Relaxed structures: amorphous Ti51Ba49 oxide

A learned potential made each cell by melting and quenching, and DFT then relaxed it at 0 K.

A cell of the glass, with its volume free (Ba19O59Ti20), relaxed in r2SCAN+rVV10:
98
Lattice="11.6614 0 0 0 11.6614 0 0 0 11.6614" pbc="T T T"
O 1.084 1.776 0.1
O 4.643 5.173 0.146
O 9.55 9.252 0.126
Ti 11.53 3.548 0.418
Ti 5.703 6.586 0.356
Ba 3.095 9.374 0.383
Ba 3.517 2.816 0.569
O 0.659 10.158 0.614
Ti 11.153 8.767 0.741
O 8.051 0.585 0.822
O 1.45 4.563 0.79
O 10.366 2.188 1.112
O 5.974 2.254 1.208
Ba 8.05 4.209 1.221
O 5.499 8.428 1.314
O 10.683 4.947 1.443
O 2.212 7.157 1.381
Ti 0.579 6.286 1.709
Ti 9.241 1.094 2.22
O 6.276 6.076 2.234
Ba 1.186 0.434 2.416
O 11.266 7.977 2.414
Ba 6.084 11.183 2.636
O 10.454 11.526 2.613
Ba 3.544 5.282 2.708
Ti 5.857 7.717 2.965
O 8.945 2.753 3.148
O 2.353 2.762 3.154
O 3.543 10.785 3.283
O 1.106 5.869 3.397
O 8.151 0.432 3.765
O 7.041 8.774 3.777
Ba 1.88 8.452 3.892
Ba 11.415 3.747 3.961
O 4.397 7.501 3.992
Ba 9.48 9.672 4.313
Ti 8.283 2.029 4.808
O 6.892 3.308 4.766
Ti 2.781 2.52 4.909
O 2.067 0.728 4.985
O 3.947 4.154 4.965
Ti 3.541 11.28 5.058
Ba 8.453 5.384 5.443
O 4.502 1.731 5.525
O 9.681 2.643 5.644
O 5.417 11.107 5.671
Ti 5.509 3.778 5.844
O 1.565 3.302 5.926
O 10.864 5.308 5.942
O 2.947 9.87 5.912
O 9.44 7.644 6.149
O 0.812 7.786 6.111
Ba 5.764 8.625 6.202
O 6.027 5.414 6.26
O 10.382 11.136 6.445
O 7.564 1.153 6.479
Ba 2.564 5.754 6.472
O 8.012 9.946 6.564
Ti 5.696 0.849 6.806
Ti 11.192 6.833 6.909
Ti 8.917 11.435 7.346
O 5.821 2.847 7.548
Ti 8.947 8.646 7.682
Ba 0.901 9.984 7.694
Ba 11.254 3.159 7.778
O 4.244 7.252 7.787
O 4.032 0.882 7.978
O 8.361 4.002 8.078
O 0.396 5.83 8.238
O 3.857 4.452 8.39
O 10.59 8.074 8.363
O 9.252 1.365 8.499
Ti 7.763 2.394 8.49
O 7.693 7.693 8.509
O 6.477 0.494 8.623
Ti 4.049 2.717 8.709
O 9.092 10.29 8.824
Ba 6.174 5.517 8.87
O 4.968 9.952 8.873
O 0.449 0.478 9.14
Ti 4.041 8.366 9.122
Ti 4.853 0.01 9.53
O 2.326 2.669 9.462
O 2.356 8.558 9.587
Ba 9.867 6.245 10.089
Ti 1.705 1.107 10.177
O 4.974 2.135 10.183
Ba 2.045 5.85 10.246
O 7.613 2.61 10.396
O 11.075 3.926 10.446
O 4.901 7.599 10.549
O 3.136 11.65 10.489
Ba 7.281 9.281 10.649
Ba 10.17 0.111 10.802
O 5.746 11.442 11.234
O 7.292 6.292 11.273
Ti 6.623 1.451 11.462
O 0.001 7.21 11.56

A cell of the glass, with its volume free (Ba19O59Ti20), relaxed in r2SCAN+rVV10:
98
Lattice="11.696 0 0 0 11.696 0 0 0 11.696" pbc="T T T"
Ti 6.79 7.325 0.339
O 8.845 11.42 0.313
O 1.983 8.442 0.443
O 6.106 11.43 0.513
O 10.37 3.49 0.626
Ti 3.71 7.475 0.734
O 1.416 1.649 0.771
Ba 0.916 4.689 0.765
O 4.645 9.124 0.783
O 7.015 2.319 0.911
O 8.298 6.665 0.911
Ba 2.876 11.027 0.903
O 5.459 6.499 1.318
Ti 7.774 0.708 1.371
O 11.409 7.39 1.618
O 0.465 10.35 1.715
O 2.923 5.967 1.794
Ti 5.916 10.147 1.818
Ba 4.745 3.714 1.906
O 7.02 8.717 1.9
Ba 9.46 9.458 1.95
Ti 0.984 8.623 2.022
O 9.4 1.475 2.436
Ti 10.031 3.227 2.359
O 3.612 1.425 2.73
O 7.329 11.3 2.796
O 2.516 8.278 3.023
O 11.651 3.574 3.131
O 8.913 4.37 3.161
O 4.709 10.511 3.219
Ba 0.706 0.868 3.295
Ba 7.083 6.278 3.496
Ti 3.004 6.45 3.63
Ba 10.732 6.273 4.038
O 11.491 9.034 4.01
Ti 4.14 0.378 4.056
O 3.445 4.497 4.06
O 6.132 3.937 4.48
O 4.531 7.013 4.5
Ba 7.913 1.995 4.559
O 1.543 6.387 4.661
O 2.662 11.635 4.947
O 8.945 8.624 4.954
O 5.626 0.754 5.122
O 9.654 11.401 5.183
Ti 10.483 9.722 5.335
Ti 4.623 4.08 5.404
Ba 6.72 10.118 5.411
Ba 2.182 9.12 5.482
Ba 1.357 3.934 5.576
O 0.245 1.64 5.748
O 6.901 7.277 5.897
O 4.079 2.51 6.199
O 9.422 6.152 6.264
O 0.148 10.672 6.286
Ti 5.16 7.192 6.363
Ti 10.644 0.748 6.501
O 4.431 5.424 6.637
O 4.469 8.848 6.583
Ti 8.678 7.781 6.721
O 9.402 2.069 6.778
Ti 5.484 1.321 6.997
O 10.358 8.826 7.079
O 7.264 0.674 7.166
O 11.437 4.741 7.341
Ba 2.156 0.904 7.553
O 7.565 8.916 7.779
Ti 9.774 5.29 8.005
O 4.669 0.181 8.056
Ti 8.007 2.276 8.073
O 6.116 2.714 8.126
O 2.1 3.537 8.062
Ti 11.469 10.045 8.195
O 11.098 0.27 8.295
O 8.465 4.093 8.283
O 5.457 7.183 8.314
O 1.438 9.482 8.476
O 8.77 6.879 8.568
Ti 0.738 4.351 8.948
Ba 4.169 5.032 9.226
Ti 7.05 7.428 9.163
Ba 4.036 9.275 9.188
Ba 8.198 10.682 9.493
O 8.326 1.684 9.701
O 10.61 5.227 9.68
O 1.616 5.622 9.822
O 10.6 9.764 9.758
O 0.668 2.897 10.183
O 2.858 0.611 10.282
Ba 5.519 1.498 10.466
O 6.691 6.132 10.456
Ba 0.024 7.58 10.49
O 6.944 8.654 10.531
O 3.87 7.128 10.76
Ti 2.199 2.145 10.95
Ba 10.791 1.005 11.012
Ba 8.42 4.342 11.033
O 3.64 3.213 11.264

A cell of the glass, with its volume free (Ba20O60Ti20), relaxed in r2SCAN+rVV10:
100
Lattice="11.8376 0 0 0 11.8376 0 0 0 11.8376" pbc="T T T"
Ti 2.54 4.07 0.058
O 10.046 4.616 0.124
O 1.903 9.101 0.088
Ba 6.323 9.914 0.229
O 7.41 3.261 0.34
O 2.868 2.384 0.564
Ba 0.3 1.674 1.097
Ti 8.772 4.033 1.244
O 10.178 11.27 1.243
Ti 8.263 7.31 1.262
O 10.028 7.751 1.412
Ba 5.379 2.162 1.491
O 7.482 0.368 1.623
O 7.594 5.593 1.599
O 9.549 2.237 1.687
O 2.613 4.997 1.666
O 1.408 11.302 1.718
Ba 11.819 5.881 2.016
O 3.874 9.246 2.009
Ti 2.008 9.635 1.968
Ti 9.21 0.428 2.306
O 7.246 8.408 2.263
Ba 4.912 6.881 2.461
O 5.112 11.476 2.465
O 0.865 8.479 2.708
O 9.397 4.377 3.04
O 0.219 3.388 3.194
O 4.938 4.252 3.192
Ti 3.133 4.196 3.365
Ti 6.675 0 3.46
Ba 10.314 9.225 3.473
Ti 10.415 2.927 3.649
O 10.447 0.991 3.686
Ti 4.336 10.077 3.685
O 8.375 11.076 3.768
O 6.835 1.69 4.036
O 2.597 10.278 4.005
O 2.797 2.57 4.08
Ba 7.278 4.552 4.493
O 2.646 5.477 4.492
Ba 1.143 0.487 4.589
O 11.423 6.598 4.591
O 4.701 8.501 4.556
O 5.683 11.029 4.878
O 8.52 6.836 4.981
Ba 1.845 7.863 5.115
O 10.298 3.087 5.441
Ba 7.175 8.931 5.481
Ba 4.671 1.879 5.619
O 11.206 10.636 5.666
Ti 10.108 6.66 5.789
Ba 8.96 0.855 5.956
Ba 0.814 4.11 6.01
O 5.43 4.233 6.537
O 2.863 0.19 6.557
O 10.271 8.195 6.806
O 8.043 3.432 6.937
O 10.079 5.35 7.05
O 0.479 1.362 7.162
Ti 10.961 9.933 7.222
O 1.343 6.341 7.349
O 8.97 10.403 7.286
O 2.826 2.924 7.393
O 0.945 9.176 7.52
Ti 9.745 3.643 7.843
Ti 6.611 4.118 7.839
Ba 3.99 9.997 7.774
Ti 2.286 1.308 7.87
O 6.53 9.25 8.045
O 9.752 1.757 8.232
Ba 3.567 5.22 8.264
O 6.816 0.347 8.386
Ti 0.996 7.638 8.529
O 11.564 3.657 8.638
O 6.649 5.75 8.553
Ti 7.681 10.514 8.562
Ti 11.464 1.099 8.775
O 11.114 11.132 8.767
O 3.918 0.651 8.877
Ba 8.887 7.02 9.035
O 5.907 3.036 9.194
O 2.699 7.664 9.349
Ti 5.527 1.241 9.368
O 9.22 4.221 9.468
O 1.355 1.043 9.559
O 11.416 7.566 9.62
O 8.331 10.386 10.223
Ti 11.033 3.815 10.395
O 4.205 9.798 10.386
O 10.905 2.035 10.649
O 3.744 4.595 10.73
Ba 8.45 1.283 10.869
O 5.651 0.741 11.05
Ti 3.334 8.355 10.973
Ba 6.2 5.352 11.071
O 0.77 4.205 11.349
Ba 10.847 9.477 11.301
Ba 2.942 11.829 11.303
O 7.809 7.596 11.393
O 4.564 7.37 11.777

A cell of the glass, with its volume free (Ba19O59Ti20), relaxed in r2SCAN+rVV10:
98
Lattice="11.6812 0 0 0 11.6812 0 0 0 11.6812" pbc="T T T"
Ti 10.202 10.442 0.022
O 2.363 10.653 0.122
Ti 4.162 10.721 0.253
O 4.336 8.694 0.454
O 6.703 1.915 0.567
Ba 1.586 4.686 0.602
O 4.118 0.937 0.692
O 8.803 11.275 0.877
O 9.285 5.336 1.125
O 10.781 9.29 1.224
Ba 1.38 1.062 1.404
Ba 6.648 4.478 1.471
Ti 4.943 7.322 1.529
Ba 1.564 8.578 1.513
O 4.195 5.625 1.563
O 5.502 10.745 1.606
Ti 5.735 0.97 1.739
O 11.332 3.119 1.956
O 6.64 7.548 2.104
Ti 10.051 4.276 2.403
Ba 9.436 7.6 2.509
O 1.511 6.183 2.692
Ti 8.778 11.434 2.761
O 5.131 2.302 2.925
O 7.136 0.461 3.025
O 8.579 3.474 2.977
O 2.699 3.842 2.989
O 4.018 7.596 3.154
Ti 3.3 5.782 3.406
O 1.324 10.972 3.439
O 8.76 9.844 3.58
O 9.978 0.695 3.664
O 10.635 5.413 3.751
Ti 3.885 2.991 4.046
Ba 6.148 9.453 4.009
O 4.633 4.644 4.373
Ti 0.606 6.306 4.383
O 0.022 7.963 4.494
Ti 2.257 0.013 4.749
O 2.287 1.863 4.681
Ba 7.549 2.195 4.849
O 4.001 11.07 4.83
O 2.437 6.265 4.987
Ba 11.283 2.806 5.115
Ba 10.792 10.366 5.234
O 4.838 2.02 5.758
O 6.802 11.654 5.782
O 7.387 7.967 5.86
O 0.25 5.412 6.04
Ti 5.123 0.172 6.145
Ba 2.825 8.507 6.202
O 1.455 11.304 6.319
Ba 9.437 6.247 6.642
O 9.612 0.917 6.664
O 8.836 3.64 6.772
Ba 5.609 4.65 6.833
O 5.298 9.766 6.814
O 4.797 7.053 6.952
O 3.063 4.514 7.31
Ti 6.304 7.933 7.268
Ba 2.679 2.014 7.448
Ti 1.448 5.187 7.53
O 0.566 3.384 7.586
O 9.661 8.684 7.729
Ti 9.168 2.194 7.858
Ba 8.088 10.762 7.864
O 4.668 0.323 7.982
O 1.608 7.012 8.123
O 7.184 6.457 8.183
Ti 4.804 10.174 8.639
O 3.23 9.446 8.74
O 7.756 1.54 8.784
O 6.172 8.891 8.998
O 10.505 2.057 9.12
O 10.588 6.358 9.137
O 5.661 4.549 9.443
Ti 9.912 8.215 9.417
Ti 0.28 3.213 9.458
O 1.23 4.962 9.479
Ba 1.174 10.976 9.462
Ba 4.047 6.854 9.617
Ti 7.021 5.691 9.938
Ti 0.752 6.923 9.87
O 11.66 8.698 9.892
Ba 5.485 1.979 10.025
O 1.591 2.133 10.001
O 9.241 9.875 10.184
O 5.145 10.93 10.393
O 8.236 4.488 10.538
O 8.704 7.169 10.554
O 10.934 3.987 10.853
Ti 9.934 5.624 10.936
O 2.076 7.067 11.047
O 6.087 6.521 11.289
O 11.303 0.114 11.402
Ba 9.258 2.073 11.411
Ba 7.041 9.09 11.465
O 11.358 6.502 11.628

A cell of the glass, with its volume free (Ba19O59Ti20), relaxed in r2SCAN+rVV10:
98
Lattice="11.7342 0 0 0 11.7342 0 0 0 11.7342" pbc="T T T"
Ba 1.873 8.322 0.047
Ba 1.785 3.693 0.339
O 3.623 1.441 0.384
O 11.707 6.661 0.598
Ba 5.417 10.267 0.604
O 4.37 7.559 0.713
Ba 7.82 2.769 0.814
Ti 2.199 0.221 1.227
O 1.026 1.555 1.362
Ti 8.775 10.703 1.354
O 8.189 5.345 1.591
O 9.312 0.646 1.699
O 10.194 9.543 1.817
O 6.139 1.3 2.013
O 10.891 4.46 1.958
O 3.976 3.55 2.196
O 7.355 10.163 2.246
Ti 0.034 6.053 2.283
Ti 4.494 1.655 2.448
Ba 5.727 5.918 2.363
O 3.587 11.696 2.44
O 0.944 10.974 2.578
O 0.949 8.057 2.654
O 1.795 5.414 2.775
Ti 11.675 9.509 2.925
Ti 9.086 4.946 3.096
Ba 10.989 1.942 3.174
O 8.708 3.189 3.268
Ti 2.942 4.204 3.561
O 10.506 6.433 3.583
Ba 8.43 8.35 3.828
O 4.501 1.688 4.247
O 5.667 7.899 4.229
O 1.816 2.972 4.346
O 8.016 5.793 4.324
Ba 7.248 1.092 4.453
O 3.966 5.143 4.645
O 11.103 9.452 4.649
O 3.341 9.539 4.747
Ba 2.304 0.049 4.779
Ba 2.131 7.296 4.868
O 8.764 10.62 5.224
Ti 4.948 9.095 5.333
O 10.926 3.246 5.385
O 11.037 0.543 5.743
O 6.605 3.413 5.725
O 6.111 10.486 5.667
Ti 0.906 3.458 5.953
Ti 10.468 10.592 6.091
Ba 6.223 6.071 6.24
O 1.377 5.175 6.279
Ba 10.109 5.765 6.371
Ba 4.169 2.766 6.606
O 7.831 8.257 6.61
Ti 7.666 10.004 6.699
O 4.483 7.987 6.847
Ti 10.497 1.978 6.949
O 1.608 2.062 6.86
O 8.711 1.968 6.959
O 0.298 9.931 7.083
Ti 7.285 3.26 7.304
O 6.202 1.246 7.622
O 8.235 4.728 7.612
O 9.369 10.435 7.622
O 11.273 3.559 7.779
O 3.835 10.484 7.859
O 5.728 4.085 8.186
O 10.938 7.308 8.348
Ti 3.808 8.748 8.413
O 6.769 10.374 8.358
Ti 0.234 8.751 8.49
Ti 5.314 11.637 8.473
O 10.761 1.161 8.558
Ba 1.563 0.145 8.676
Ba 1.861 5.475 8.742
O 2.04 8.185 8.725
O 3.854 1.237 8.852
Ba 8.255 0.761 9.36
O 4.409 6.233 9.43
Ti 11.235 2.948 9.625
Ba 8.69 8.763 9.581
Ti 5.158 4.52 9.897
O 4.509 8.844 10.036
O 11.501 9.595 9.97
O 3.583 3.622 10.144
O 0.106 4.569 10.25
O 5.594 0.176 10.284
O 0.829 1.978 10.327
Ti 4.487 1.795 10.505
O 6.001 2.787 10.565
O 9.692 2.763 10.608
Ti 5.308 7.199 10.945
O 6.899 7.952 11.128
Ba 9.744 5.555 11.227
O 8.545 10.721 11.288
Ba 11.132 0.089 11.401
O 5.896 5.391 11.357
O 1.959 10.874 11.574

A cell of the glass, with its volume free (Ba19O59Ti20), relaxed in r2SCAN+rVV10:
98
Lattice="11.7351 0 0 0 11.7351 0 0 0 11.7351" pbc="T T T"
O 6.839 9.373 0.285
O 10.096 6.223 0.392
O 0.366 0.965 0.541
Ba 4.81 4.037 0.503
Ti 2.255 1.48 0.624
O 4.902 6.657 0.88
O 7.186 3.058 1.003
Ti 10.388 1.571 1.119
Ti 6.51 7.811 1.057
Ba 5.085 11.067 1.133
Ti 1.661 9.426 1.202
O 8.678 0.781 1.259
O 4.059 1.711 1.383
Ba 9.319 9.925 1.471
O 10.384 3.228 1.84
O 2.396 11.03 1.769
Ba 8.452 5.129 1.972
O 2.874 5.36 2.059
O 2.362 8.077 2.235
O 7.702 7.565 2.314
O 0.224 9.897 2.273
Ti 3.99 7.186 2.406
O 1.842 1.702 2.579
O 5.142 8.587 2.553
Ti 0.79 0.004 2.751
O 10.795 0.678 2.835
Ti 3.824 2.045 3.208
O 5.352 2.942 3.417
Ba 7.896 2.076 3.485
Ti 2.637 5.162 3.814
Ba 0.106 3.082 3.913
Ba 11.166 7.81 3.867
O 9.387 9.433 3.878
O 4.154 0.436 4.085
O 3.96 6.458 4.152
O 2.923 3.393 4.327
O 0.985 5.588 4.325
O 1.097 11.547 4.458
O 8.256 4.687 4.581
Ba 2.864 9.615 4.576
O 7.103 11.693 4.646
Ba 7.182 8.698 4.888
O 9.797 2.172 5.286
Ti 5.508 0.133 5.391
Ba 10.059 11.273 5.375
Ba 5.321 4.218 5.729
O 9.572 7.092 6.017
O 0.719 8.746 5.975
O 5.047 10.189 5.961
Ti 8.383 5.516 6.139
O 6.812 6.412 6.183
Ba 2.334 1.277 6.397
O 5.266 1.458 6.579
O 0.427 2.984 6.669
Ti 10.396 2.926 6.786
O 9.98 4.67 7.02
Ba 0.617 5.953 6.979
O 3.17 4.864 7.11
O 2.691 10.37 7.09
O 8.863 9.671 7.199
O 0.139 11.374 7.266
Ti 0.967 9.834 7.457
O 7.471 4.322 7.563
Ti 9.596 8.137 7.567
Ti 4.525 9.604 7.848
O 6.093 8.843 8.033
O 9.669 2.258 8.355
O 11.287 8.5 8.436
O 2.672 2.393 8.661
Ti 2.814 4.196 8.746
Ba 6.048 6.423 8.72
O 8.566 7.295 8.771
Ti 8.562 3.688 8.896
O 3.47 8.515 8.888
Ba 5.112 1.698 9.228
O 4.62 10.886 9.174
O 1.37 5.183 9.351
Ba 0.148 1.038 9.545
O 1.26 10.188 9.475
Ba 7.702 10.182 9.639
O 4.23 4.71 9.794
O 9.397 4.997 9.868
O 7.316 2.99 9.981
Ti 2.994 10.404 10.086
Ti 11.241 9.301 10.232
O 10.461 10.846 10.437
Ti 9.052 6.686 10.731
Ba 2.708 6.934 10.771
O 9.665 8.46 10.773
O 2.868 0.324 10.897
O 6.694 0.593 11.051
O 9.774 2.164 11.15
Ba 11.536 4.311 11.3
O 7.358 6.604 11.438
Ti 7.855 1.886 11.559
O 2.166 3.046 11.637
O 0.621 8.639 11.596
O 3.224 9.423 11.576
